Relaxed structures: P-3m1 Nd2O2Se(01-11) on Pnma Ca2Sn(001)

4 cells of Nd2O2Se(01-11) on 3 of Ca2Sn(001), with [2-1-10] along [100]; the film is strained by −0.9% and −3.4% in the plane and +1.5% along its normal. The learned potential PET-MAD placed the film on the substrate, for up to three pairs of terminations. DFT then relaxed up to 6 Å on each side of the interface, with the rest of the substrate held and the rest of the film rigid, and the same atoms of each slab alone.

The interface (60 Ca, 48 Nd, 48 O, 24 Se and 30 Sn atoms), relaxed in r2SCAN+rVV10:
210
Lattice="0 7.9072 0 -15.1215 0 0 0 0 56" pbc="T T F"
Ca -11.342 3.78 7.125
Ca -6.301 3.78 7.125
Ca -1.261 3.78 7.125
Sn -13.862 2.051 7.69
Sn -8.821 2.051 7.69
Sn -3.781 2.051 7.69
Ca -13.869 6.814 7.821
Ca -8.829 6.814 7.821
Ca -3.788 6.814 7.821
Ca -11.343 1.148 9.287
Ca -6.302 1.148 9.287
Ca -1.262 1.148 9.287
Sn -11.347 5.927 9.59
Sn -6.306 5.927 9.59
Sn -1.266 5.927 9.59
Ca -13.861 3.787 10.371
Ca -8.821 3.787 10.371
Ca -3.78 3.787 10.371
Ca -13.859 7.76 11.579
Ca -8.818 7.76 11.579
Ca -3.778 7.76 11.579
Sn -11.341 1.98 12.324
Sn -6.301 1.98 12.324
Sn -1.26 1.98 12.324
Ca -11.341 5.196 12.689
Ca -6.301 5.196 12.689
Ca -1.26 5.196 12.689
Ca -13.861 2.712 14.042
Ca -8.821 2.712 14.042
Ca -3.78 2.712 14.042
Sn -13.861 5.927 14.407
Sn -8.821 5.927 14.407
Sn -3.78 5.927 14.407
Ca -11.341 0.179 15.116
Ca -6.301 0.179 15.116
Ca -1.26 0.179 15.116
Ca -11.341 4.132 16.38
Ca -6.301 4.132 16.38
Ca -1.26 4.132 16.38
Sn -13.861 1.973 17.089
Sn -8.821 1.973 17.089
Sn -3.78 1.973 17.089
Ca -13.861 6.665 17.454
Ca -8.821 6.665 17.454
Ca -3.78 6.665 17.454
Ca -11.341 1.242 18.807
Ca -6.301 1.242 18.807
Ca -1.26 1.242 18.807
Sn -11.341 5.934 19.172
Sn -6.301 5.934 19.172
Sn -1.26 5.934 19.172
Ca -13.861 3.775 19.882
Ca -8.821 3.775 19.882
Ca -3.78 3.775 19.882
Ca -13.861 7.728 21.146
Ca -8.821 7.728 21.146
Ca -3.78 7.728 21.146
Sn -11.341 1.98 21.855
Sn -6.301 1.98 21.855
Sn -1.26 1.98 21.855
Ca -11.341 5.196 22.22
Ca -6.301 5.196 22.22
Ca -1.26 5.196 22.22
Ca -13.861 2.712 23.573
Ca -8.821 2.712 23.573
Ca -3.78 2.712 23.573
Sn -13.861 5.927 23.938
Sn -8.821 5.927 23.938
Sn -3.78 5.927 23.938
Ca -6.316 0.212 24.588
Ca -1.274 0.102 24.737
Ca -11.319 0.161 24.655
Ca -1.243 4.068 25.769
Ca -11.336 4.17 25.856
Ca -6.303 4.061 25.966
Sn -13.856 1.943 26.583
Sn -8.767 1.998 26.624
Sn -3.826 1.942 26.695
Ca -13.832 6.819 26.875
Ca -3.918 6.738 27.022
Ca -8.707 6.767 27.062
Sn -1.216 5.867 28.249
Ca -11.248 1.186 28.4
Ca -1.333 0.944 28.523
Sn -11.411 5.973 28.562
Ca -6.342 1.402 28.714
Ca -13.886 4.031 28.813
Ca -3.457 4.048 29.03
Sn -6.247 5.705 29.144
Ca -9.144 4.073 29.155
O -6.373 1.734 30.922
O -13.965 3.734 31.002
Se -9.804 1.82 31.09
O -14.008 7.818 31.19
Se -2.184 3.777 31.653
Nd -15.022 5.823 31.652
Se -2.141 7.764 31.7
Se -9.655 5.645 31.814
Nd -7.434 7.637 31.842
Nd -14.958 1.814 31.904
Nd -7.339 3.737 31.954
Nd -11.933 7.669 32.014
Nd -4.32 1.746 32.059
Nd -11.928 3.798 32.093
Nd -4.479 5.764 32.296
O -12.95 5.736 32.835
O -12.856 1.816 32.916
O -5.264 3.587 32.924
O -5.323 7.864 32.897
O -6.689 5.724 32.959
O -0.397 5.737 34.05
O -8.006 7.862 34.102
O -0.344 1.809 34.15
O -7.971 3.594 34.168
Nd -8.843 5.725 34.776
Nd -1.396 3.771 34.925
Nd -1.39 7.717 34.903
Nd -9.003 1.769 35.019
Se -11.176 3.8 35.029
Se -11.179 7.669 34.99
Se -3.605 1.775 35.066
Se -3.609 5.745 35.094
Nd -13.376 1.791 35.22
Nd -5.868 3.764 35.196
Nd -13.438 5.747 35.156
Nd -5.897 7.707 35.159
O -6.869 1.774 36.026
O -14.44 3.781 35.983
O -6.88 5.743 36.011
O -14.44 7.719 35.975
O -9.416 1.766 37.272
O -1.855 3.743 37.272
O -9.416 5.72 37.272
O -1.855 7.697 37.272
Nd -2.896 1.736 38.076
Nd -10.456 3.712 38.076
Nd -2.896 5.689 38.076
Nd -10.456 7.666 38.076
Se -12.668 1.78 38.202
Se -5.107 3.757 38.202
Se -12.668 5.733 38.202
Se -5.107 7.71 38.202
Nd -7.318 1.82 38.328
Nd -14.879 3.797 38.328
Nd -7.318 5.774 38.328
Nd -14.879 7.751 38.328
O -0.799 1.788 39.134
O -8.36 3.765 39.134
O -0.799 5.742 39.134
O -8.36 7.718 39.134
O -3.329 1.766 40.419
O -10.89 3.743 40.419
O -3.329 5.72 40.419
O -10.89 7.697 40.419
Nd -11.93 1.736 41.223
Nd -4.369 3.712 41.223
Nd -11.93 5.689 41.223
Nd -4.369 7.666 41.223
Se -6.581 1.78 41.349
Se -14.142 3.757 41.349
Se -6.581 5.733 41.349
Se -14.142 7.71 41.349
Nd -1.232 1.82 41.475
Nd -8.792 3.797 41.475
Nd -1.232 5.774 41.475
Nd -8.792 7.751 41.475
O -9.834 1.788 42.281
O -2.273 3.765 42.281
O -9.834 5.742 42.281
O -2.273 7.718 42.281
O -12.363 1.766 43.567
O -4.803 3.743 43.567
O -12.363 5.72 43.567
O -4.803 7.697 43.567
Nd -5.857 1.771 44.389
Nd -13.418 3.748 44.389
Nd -5.857 5.725 44.389
Nd -13.418 7.702 44.389
Se -0.531 1.777 44.542
Se -8.092 3.753 44.542
Se -0.531 5.73 44.542
Se -8.092 7.707 44.542
Nd -10.311 1.777 44.711
Nd -2.751 3.754 44.711
Nd -10.311 5.73 44.711
Nd -2.751 7.707 44.711
O -3.779 1.774 45.547
O -11.34 3.751 45.547
O -3.779 5.728 45.547
O -11.34 7.705 45.547
O -6.357 1.773 46.704
O -13.918 3.75 46.704
O -6.357 5.727 46.704
O -13.918 7.704 46.704
Nd -14.945 1.776 47.516
Nd -7.384 3.752 47.516
Nd -14.945 5.729 47.516
Nd -7.384 7.706 47.516
Nd -4.312 1.775 47.95
Nd -11.872 3.752 47.95
Nd -4.312 5.728 47.95
Nd -11.872 7.705 47.95
Se -9.553 1.777 48.082
Se -1.992 3.754 48.082
Se -9.553 5.731 48.082
Se -1.992 7.708 48.082
O -12.941 1.774 48.548
O -5.38 3.751 48.548
O -12.941 5.728 48.548
O -5.38 7.704 48.548

The strained slab of P-3m1 Nd2O2Se(01-11) alone (48 Nd, 48 O and 24 Se atoms), relaxed in r2SCAN+rVV10:
120
Lattice="0 7.9072 0 -15.1215 0 0 0 0 30.72" pbc="T T F"
O -6.311 1.798 6.746
O -13.872 3.775 6.746
O -6.311 5.752 6.746
O -13.872 7.729 6.746
Se -9.677 1.798 7.275
Se -2.116 3.775 7.275
Se -9.677 5.752 7.275
Se -2.117 7.729 7.275
Nd -14.906 1.798 7.364
Nd -7.346 3.775 7.364
Nd -14.906 5.752 7.364
Nd -7.346 7.729 7.364
Nd -4.309 1.798 7.77
Nd -11.87 3.775 7.77
Nd -4.309 5.752 7.77
Nd -11.87 7.729 7.77
O -12.873 1.798 8.552
O -5.312 3.775 8.552
O -12.873 5.752 8.552
O -5.312 7.729 8.552
O -0.345 1.8 9.683
O -7.905 3.777 9.683
O -0.345 5.754 9.683
O -7.905 7.731 9.683
Nd -8.931 1.798 10.475
Nd -1.37 3.774 10.475
Nd -8.931 5.751 10.475
Nd -1.37 7.728 10.475
Se -3.598 1.799 10.682
Se -11.159 3.776 10.682
Se -3.598 5.752 10.682
Se -11.159 7.729 10.682
Nd -13.405 1.803 10.815
Nd -5.844 3.78 10.815
Nd -13.405 5.757 10.815
Nd -5.844 7.734 10.815
O -6.875 1.806 11.579
O -14.435 3.783 11.579
O -6.875 5.76 11.579
O -14.435 7.737 11.579
O -9.396 1.784 12.869
O -1.835 3.761 12.869
O -9.396 5.738 12.869
O -1.835 7.715 12.869
Nd -2.875 1.754 13.673
Nd -10.436 3.73 13.673
Nd -2.875 5.707 13.673
Nd -10.436 7.684 13.673
Se -12.648 1.798 13.798
Se -5.087 3.775 13.798
Se -12.648 5.752 13.798
Se -5.087 7.728 13.798
Nd -7.298 1.838 13.925
Nd -14.859 3.815 13.925
Nd -7.298 5.792 13.925
Nd -14.859 7.769 13.925
O -0.779 1.806 14.731
O -8.34 3.783 14.731
O -0.779 5.76 14.731
O -8.34 7.736 14.731
O -3.309 1.784 16.016
O -10.87 3.761 16.016
O -3.309 5.738 16.016
O -10.87 7.715 16.016
Nd -11.91 1.754 16.82
Nd -4.349 3.73 16.82
Nd -11.91 5.707 16.82
Nd -4.349 7.684 16.82
Se -6.561 1.798 16.946
Se -14.122 3.775 16.946
Se -6.561 5.752 16.946
Se -14.122 7.728 16.946
Nd -1.211 1.838 17.072
Nd -8.772 3.815 17.072
Nd -1.211 5.792 17.072
Nd -8.772 7.769 17.072
O -9.814 1.806 17.878
O -2.253 3.783 17.878
O -9.814 5.76 17.878
O -2.253 7.736 17.878
O -12.344 1.784 19.164
O -4.783 3.761 19.164
O -12.344 5.738 19.164
O -4.783 7.715 19.164
Nd -5.837 1.789 19.986
Nd -13.398 3.766 19.986
Nd -5.837 5.743 19.986
Nd -13.398 7.72 19.986
Se -0.511 1.795 20.139
Se -8.072 3.772 20.139
Se -0.511 5.748 20.139
Se -8.072 7.725 20.139
Nd -10.291 1.795 20.308
Nd -2.731 3.772 20.308
Nd -10.291 5.748 20.308
Nd -2.731 7.725 20.308
O -3.759 1.793 21.144
O -11.32 3.769 21.144
O -3.759 5.746 21.144
O -11.32 7.723 21.144
O -6.337 1.791 22.301
O -13.898 3.768 22.301
O -6.337 5.745 22.301
O -13.898 7.722 22.301
Nd -14.925 1.794 23.113
Nd -7.364 3.77 23.113
Nd -14.925 5.747 23.113
Nd -7.364 7.724 23.113
Nd -4.292 1.793 23.547
Nd -11.852 3.77 23.547
Nd -4.292 5.746 23.547
Nd -11.852 7.723 23.547
Se -9.533 1.795 23.679
Se -1.972 3.772 23.679
Se -9.533 5.749 23.679
Se -1.972 7.726 23.679
O -12.921 1.792 24.145
O -5.36 3.769 24.145
O -12.921 5.746 24.145
O -5.36 7.722 24.145
